Relaxed structures from a DFT study of these cases:
- the reaction Zr* + F* + HI(g) → ZrI* + HF(g) at a top Zr atom (originally bonded to 6 F) on β-ZrF4(100)
- the reaction ZrI* + 3 F* → Zr vacancy + ZrF3I(g) at a top Zr atom (originally bonded to 6 F) on β-ZrF4(100)
- the reaction Zr* + 4 F* → Zr vacancy + ZrF4(g) at a top Zr atom (originally bonded to 6 F) on β-ZrF4(100)
- the reaction Zr* + 4 F* + HI(g) → Zr vacancy + ZrF3I(g) + HF(g) at a top Zr atom (originally bonded to 6 F) on β-ZrF4(100)
- the etch reaction ZrF4(s) + HI(g) → ZrF3I(g) + HF(g) of bulk ZrF4 (C2/c)
- the reaction Zr* + F* + SiI4(g) → ZrI* + SiFI3(g) at a top Zr atom (originally bonded to 6 F) on β-ZrF4(100)
- the reaction Zr* + 4 F* + SiI4(g) → Zr vacancy + ZrF3I(g) + SiFI3(g) at a top Zr atom (originally bonded to 6 F) on β-ZrF4(100)
- a top Zr atom (originally bonded to 6 F) carrying 1 I (the surface has 1 F fewer) on β-ZrF4(100)

They can include metastable forms and reference structures, such as a clean host or a free molecule. Learned potentials proposed many of the starting structures, and made any amorphous part.

A slab (127 F, 1 I and 32 Zr atoms), relaxed in r2SCAN+rVV10 with the first 54 atoms held:
160
Lattice="12.5928 0 0 3.1541 12.1914 0 0 0 32.5" pbc="T T F"
F 8.293 0.229 6.013
F 3.203 1.425 6
F 3.574 6.325 6.014
F 11.076 7.521 6
F 10.513 4.226 6.604
F 6.764 6.041 6.618
F 5.794 10.322 6.604
F 14.638 12.137 6.618
F 1.495 4.386 6.896
F 9.369 10.482 6.896
F 5.878 0.895 7.079
F 13.751 6.991 7.079
F 4.005 3.724 7.285
F 11.879 9.819 7.285
Zr 4.113 1.719 7.613
Zr 2.83 5.574 7.57
Zr 11.987 7.815 7.613
Zr 10.704 11.67 7.57
F 10.845 2.102 8.087
F 6.126 8.197 8.088
F 8.74 5.354 8.188
F 4.021 11.45 8.188
F 11.486 5.972 8.32
F 6.767 12.068 8.32
F 4.787 5.819 8.4
F 12.66 11.915 8.4
Zr 11.532 0.152 8.48
Zr 10.416 4.125 8.471
Zr 6.812 6.248 8.48
Zr 5.697 10.221 8.471
F 7.436 0.999 9.049
F 2.662 2.151 9
F 2.717 7.094 9.049
F 10.536 8.247 9.001
F 0.376 1.393 9.327
F 5.309 2.244 9.284
F 8.855 3.015 9.265
F 12.305 3.808 9.312
F 6.688 4.335 9.289
F 8.249 7.488 9.327
F 13.182 8.34 9.285
F 4.135 9.111 9.265
F 7.586 9.904 9.312
F 14.561 10.431 9.289
F 2.225 4.56 9.396
F 10.1 10.656 9.396
F 10.72 0.757 10.428
Zr 7.088 2.545 10.386
Zr 1.327 2.974 10.4
F 10.132 5.055 10.414
F 6.001 6.853 10.428
Zr 2.369 8.641 10.386
Zr 9.201 9.069 10.4
F 5.413 11.15 10.414
F 6.209 0.952 11.436
F 1.83 1.192 11.449
F 14.082 7.05 11.442
F 9.705 7.288 11.447
F 8.64 1.645 11.492
F 3.088 3.339 11.503
F 8.03 4.055 11.46
F 13.39 4.644 11.538
F 3.921 7.741 11.49
F 10.964 9.436 11.499
F 3.31 10.152 11.46
F 8.671 10.739 11.537
F 12.28 2.461 11.564
F 5.624 3.477 11.557
F 7.561 8.556 11.565
F 13.497 9.572 11.556
Zr 9.382 5.39 12.343
Zr 4.662 11.486 12.344
F 12.213 0.098 12.365
Zr 10.608 1.465 12.367
F 10.291 3.488 12.39
F 7.493 6.193 12.365
Zr 5.887 7.56 12.367
F 5.571 9.583 12.389
F 5.088 5.687 12.747
F 12.963 11.783 12.747
F 11.388 5.683 12.774
F 6.668 11.78 12.772
F 4.607 1.789 13.148
F 2.687 5.172 13.133
F 10.562 11.27 13.131
Zr 4.302 3.818 13.179
Zr 13.402 5.987 13.157
F 12.481 7.884 13.158
Zr 12.177 9.914 13.175
Zr 8.682 12.085 13.152
F 1.507 0.66 13.968
F 6.912 1.264 13.955
F 9.304 1.792 13.984
F 13.088 4.035 14.032
F 8.615 4.338 14.022
F 9.383 6.756 13.962
F 2.191 7.354 13.964
F 4.582 7.887 13.983
F 8.364 10.135 14.029
F 3.896 10.433 14.021
F 11.805 1.856 14.084
F 2.68 2.84 14.076
F 6.22 3.657 14.072
F 7.086 7.952 14.082
F 10.546 8.94 14.06
F 14.095 9.749 14.069
F 4.865 0.187 15.086
Zr 0.972 2.307 15.142
Zr 7.819 2.724 15.121
F 4.168 4.637 15.108
F 12.742 6.273 15.095
Zr 8.849 8.406 15.131
Zr 3.098 8.821 15.124
F 12.043 10.726 15.105
F 9.578 3.197 16.128
F 4.86 9.291 16.122
F 0.218 0.658 16.244
F 8.225 0.952 16.207
F 2.594 1.469 16.248
F 6.05 2.201 16.189
F 8.111 6.757 16.232
F 3.502 7.05 16.213
F 10.48 7.57 16.232
F 13.921 8.296 16.194
F 9.744 10.001 16.249
F 1.87 3.905 16.259
F 12.155 3.04 16.471
F 7.354 4.224 16.518
F 7.438 9.128 16.465
F 15.223 10.324 16.514
Zr 4.489 1.121 17.038
Zr 3.336 5.14 17.05
Zr 12.364 7.216 17.043
Zr 11.208 11.234 17.044
F 11.443 5.361 17.135
F 6.745 11.452 17.117
F 5.392 5.717 17.207
F 13.263 11.811 17.211
F 4.107 3.21 17.328
F 11.975 9.305 17.33
F 14.079 6.063 17.435
F 9.359 12.162 17.417
Zr 7.304 5.736 17.907
Zr 6.001 9.623 17.943
Zr 15.172 11.819 17.922
Zr 10.714 3.522 17.953
F 9.215 5.121 18.237
F 4.51 11.23 18.179
F 11.674 1.547 18.435
F 6.968 7.653 18.442
F 9.233 2.523 18.629
F 4.529 8.613 18.62
F 4.287 1.127 18.902
F 3.456 5.203 18.918
F 12.161 7.23 18.908
F 11.29 11.293 18.915
F 11.627 4.048 19.513
F 6.792 4.932 19.522
F 6.893 10.162 19.51
I 14.486 10.622 20.24

A slab (127 F, 1 I and 32 Zr atoms), relaxed in r2SCAN+rVV10 with the first 54 atoms held:
160
Lattice="12.5928 0 0 3.1541 12.1914 0 0 0 32.5" pbc="T T F"
F 8.293 0.229 6.013
F 3.203 1.425 6
F 3.574 6.325 6.014
F 11.076 7.521 6
F 10.513 4.226 6.604
F 6.764 6.041 6.618
F 5.794 10.322 6.604
F 14.638 12.137 6.618
F 1.495 4.386 6.896
F 9.369 10.482 6.896
F 5.878 0.895 7.079
F 13.751 6.991 7.079
F 4.005 3.724 7.285
F 11.879 9.819 7.285
Zr 4.113 1.719 7.613
Zr 2.83 5.574 7.57
Zr 11.987 7.815 7.613
Zr 10.704 11.67 7.57
F 10.845 2.102 8.087
F 6.126 8.197 8.088
F 8.74 5.354 8.188
F 4.021 11.45 8.188
F 11.486 5.972 8.32
F 6.767 12.068 8.32
F 4.787 5.819 8.4
F 12.66 11.915 8.4
Zr 11.532 0.152 8.48
Zr 10.416 4.125 8.471
Zr 6.812 6.248 8.48
Zr 5.697 10.221 8.471
F 7.436 0.999 9.049
F 2.662 2.151 9
F 2.717 7.094 9.049
F 10.536 8.247 9.001
F 0.376 1.393 9.327
F 5.309 2.244 9.284
F 8.855 3.015 9.265
F 12.305 3.808 9.312
F 6.688 4.335 9.289
F 8.249 7.488 9.327
F 13.182 8.34 9.285
F 4.135 9.111 9.265
F 7.586 9.904 9.312
F 14.561 10.431 9.289
F 2.225 4.56 9.396
F 10.1 10.656 9.396
F 10.72 0.757 10.428
Zr 7.088 2.545 10.386
Zr 1.327 2.974 10.4
F 10.132 5.055 10.414
F 6.001 6.853 10.428
Zr 2.369 8.641 10.386
Zr 9.201 9.069 10.4
F 5.413 11.15 10.414
F 6.212 0.949 11.433
F 1.829 1.196 11.44
F 8.64 1.647 11.503
F 12.275 2.461 11.548
F 3.087 3.345 11.503
F 5.617 3.481 11.539
F 8.027 4.053 11.474
F 14.077 7.056 11.453
F 9.712 7.283 11.454
F 3.921 7.74 11.482
F 10.971 9.437 11.476
F 3.306 10.156 11.458
F 8.666 10.731 11.54
F 13.401 4.641 11.558
F 7.574 8.545 11.579
F 13.495 9.574 11.551
Zr 9.387 5.391 12.348
Zr 4.661 11.485 12.334
F 12.21 0.103 12.378
Zr 10.608 1.468 12.366
F 10.288 3.489 12.378
F 7.496 6.187 12.379
Zr 5.888 7.561 12.374
F 5.579 9.582 12.371
F 5.093 5.684 12.738
F 11.394 5.678 12.8
F 6.666 11.781 12.752
F 12.953 11.793 12.759
F 4.614 1.791 13.129
F 2.699 5.186 13.147
F 10.555 11.269 13.122
Zr 4.304 3.82 13.165
Zr 13.413 5.999 13.177
F 12.47 7.885 13.179
Zr 12.174 9.911 13.165
Zr 8.671 12.075 13.15
F 1.527 0.675 13.94
F 6.914 1.25 13.947
F 9.32 1.81 14.013
F 11.815 1.927 14.046
F 6.237 3.645 14.029
F 9.377 6.732 13.982
F 2.176 7.379 13.983
F 4.574 7.892 13.96
F 10.489 8.935 13.986
F 3.93 10.448 14.013
F 2.698 2.838 14.076
F 13.109 4.057 14.058
F 8.655 4.315 14.058
F 7.094 7.933 14.112
F 14.105 9.77 14.052
F 8.34 10.148 14.059
F 4.837 0.209 15.07
Zr 0.992 2.292 15.127
Zr 7.787 2.706 15.096
F 4.2 4.629 15.102
F 12.766 6.289 15.135
Zr 8.863 8.404 15.141
Zr 3.112 8.868 15.145
F 12.014 10.644 15.096
F 12.683 0.685 16.092
F 4.916 9.224 16.089
F 8.23 0.938 16.194
F 6.048 2.195 16.185
F 1.881 3.909 16.244
F 3.467 7.043 16.187
F 10.572 7.58 16.168
F 13.929 8.369 16.233
F 2.563 1.442 16.257
F 9.472 3.139 16.301
F 8.24 6.728 16.317
F 9.77 9.967 16.258
F 7.297 4.267 16.429
F 12.196 3.075 16.511
F 7.457 9.083 16.505
F 2.732 10.372 16.485
Zr 4.478 1.101 17.049
Zr 3.335 5.141 17.029
Zr 12.408 7.276 17.057
Zr 11.247 11.23 17.053
F 6.756 11.442 17.148
F 13.281 11.651 17.126
F 11.434 5.383 17.158
F 5.389 5.78 17.174
F 4.103 3.207 17.305
F 14.076 6.066 17.447
F 11.951 9.295 17.441
F 9.362 12.146 17.363
Zr 10.782 3.591 17.875
Zr 7.262 5.709 17.89
Zr 15.22 11.974 17.95
Zr 5.98 9.58 17.956
F 4.491 11.028 18.146
F 10.67 1.612 18.182
F 9.126 4.813 18.307
F 7.059 7.583 18.507
F 0.508 1.248 18.623
F 4.605 8.407 18.578
F 4.391 1.148 18.916
F 3.485 5.207 18.894
F 12.137 7.167 18.914
F 11.298 11.44 18.916
F 6.726 4.784 19.436
F 6.899 10.089 19.52
F 11.445 3.88 19.601
I 14.427 10.662 20.2

A slab (127 F, 1 I and 32 Zr atoms), relaxed in r2SCAN+rVV10 with the first 54 atoms held:
160
Lattice="12.5928 0 0 3.1541 12.1914 0 0 0 32.5" pbc="T T F"
F 8.293 0.229 6.013
F 3.203 1.425 6
F 3.574 6.325 6.014
F 11.076 7.521 6
F 10.513 4.226 6.604
F 6.764 6.041 6.618
F 5.794 10.322 6.604
F 14.638 12.137 6.618
F 1.495 4.386 6.896
F 9.369 10.482 6.896
F 5.878 0.895 7.079
F 13.751 6.991 7.079
F 4.005 3.724 7.285
F 11.879 9.819 7.285
Zr 4.113 1.719 7.613
Zr 2.83 5.574 7.57
Zr 11.987 7.815 7.613
Zr 10.704 11.67 7.57
F 10.845 2.102 8.087
F 6.126 8.197 8.088
F 8.74 5.354 8.188
F 4.021 11.45 8.188
F 11.486 5.972 8.32
F 6.767 12.068 8.32
F 4.787 5.819 8.4
F 12.66 11.915 8.4
Zr 11.532 0.152 8.48
Zr 10.416 4.125 8.471
Zr 6.812 6.248 8.48
Zr 5.697 10.221 8.471
F 7.436 0.999 9.049
F 2.662 2.151 9
F 2.717 7.094 9.049
F 10.536 8.247 9.001
F 0.376 1.393 9.327
F 5.309 2.244 9.284
F 8.855 3.015 9.265
F 12.305 3.808 9.312
F 6.688 4.335 9.289
F 8.249 7.488 9.327
F 13.182 8.34 9.285
F 4.135 9.111 9.265
F 7.586 9.904 9.312
F 14.561 10.431 9.289
F 2.225 4.56 9.396
F 10.1 10.656 9.396
F 10.72 0.757 10.428
Zr 7.088 2.545 10.386
Zr 1.327 2.974 10.4
F 10.132 5.055 10.414
F 6.001 6.853 10.428
Zr 2.369 8.641 10.386
Zr 9.201 9.069 10.4
F 5.413 11.15 10.414
F 6.207 0.956 11.443
F 1.836 1.199 11.442
F 9.702 7.28 11.449
F 8.635 1.644 11.51
F 12.274 2.467 11.546
F 3.101 3.349 11.486
F 5.62 3.479 11.543
F 8.027 4.051 11.478
F 13.404 4.658 11.536
F 14.084 7.067 11.463
F 3.926 7.731 11.478
F 10.962 9.421 11.501
F 3.313 10.135 11.465
F 8.664 10.738 11.532
F 7.566 8.551 11.566
F 13.493 9.582 11.56
F 12.211 0.088 12.327
Zr 9.385 5.389 12.35
Zr 4.661 11.487 12.339
Zr 10.609 1.464 12.362
F 10.288 3.487 12.386
F 7.498 6.19 12.38
Zr 5.886 7.564 12.368
F 5.579 9.587 12.383
F 5.107 5.685 12.754
F 11.39 5.69 12.78
F 6.672 11.784 12.764
F 12.96 11.794 12.782
F 2.706 5.204 13.124
F 10.556 11.254 13.113
F 4.622 1.791 13.171
Zr 4.303 3.823 13.16
Zr 13.407 5.993 13.176
F 12.481 7.883 13.181
Zr 12.176 9.908 13.179
Zr 8.678 12.073 13.152
F 1.508 0.668 13.937
F 6.934 1.234 13.964
F 9.334 1.821 14.037
F 11.828 1.856 14.015
F 2.66 2.861 14.006
F 6.245 3.629 14.037
F 13.09 4.061 13.985
F 9.381 6.744 13.97
F 2.16 7.355 14.029
F 4.557 7.894 13.956
F 8.37 10.127 14.034
F 3.91 10.442 14.019
F 8.663 4.316 14.078
F 7.082 7.964 14.087
F 10.54 8.913 14.067
F 14.099 9.758 14.083
F 4.874 0.166 15.085
Zr 0.98 2.333 15.107
Zr 7.795 2.702 15.113
F 4.193 4.611 15.099
Zr 8.85 8.397 15.145
Zr 3.114 8.847 15.149
F 12.003 10.684 15.097
F 12.721 6.261 15.154
F 4.922 9.24 16.088
F 0.189 0.724 16.171
F 8.255 0.909 16.225
F 2.627 1.482 16.151
F 6.068 2.167 16.201
F 12.039 3.14 16.223
F 1.863 3.942 16.196
F 8.091 6.758 16.202
F 3.509 7.049 16.198
F 10.507 7.454 16.269
F 13.925 8.371 16.257
F 9.752 9.942 16.269
F 9.442 3.142 16.383
F 7.269 4.259 16.433
F 7.451 9.133 16.501
F 2.775 10.369 16.522
Zr 4.473 1.103 17.035
Zr 3.343 5.131 17.041
Zr 12.411 7.252 17.085
Zr 11.212 11.205 17.059
F 6.677 11.468 17.117
F 5.374 5.736 17.229
F 13.288 11.424 17.176
F 4.108 3.193 17.297
F 14.136 6.101 17.435
F 11.882 9.253 17.402
F 9.336 12.118 17.394
F 11.677 5.296 17.501
F 10.681 1.449 17.838
Zr 10.782 3.515 17.914
Zr 7.3 5.733 17.867
Zr 5.959 9.625 17.949
Zr 15.16 11.97 17.897
F 9.237 5.107 18.047
F 4.451 11.161 18.236
F 6.971 7.619 18.455
F 4.521 8.549 18.599
F 4.327 1.122 18.902
F 3.454 5.15 18.912
F 11.327 11.413 18.92
F 12.322 7.295 18.963
I 0.724 2.301 19.134
F 6.902 4.789 19.442
F 6.913 10.126 19.494
F 14.651 11.342 19.586
F 10.172 3.355 19.683

A molecule (3 F, 1 I and 1 Zr atoms), relaxed in r2SCAN+rVV10:
5
pbc="F F F"
Zr 0.125 -0.028 -0.085
F 0.256 1.238 -1.48
F 0.027 -1.755 -0.841
F 1.679 0.081 0.982
I -2.086 0.463 1.425
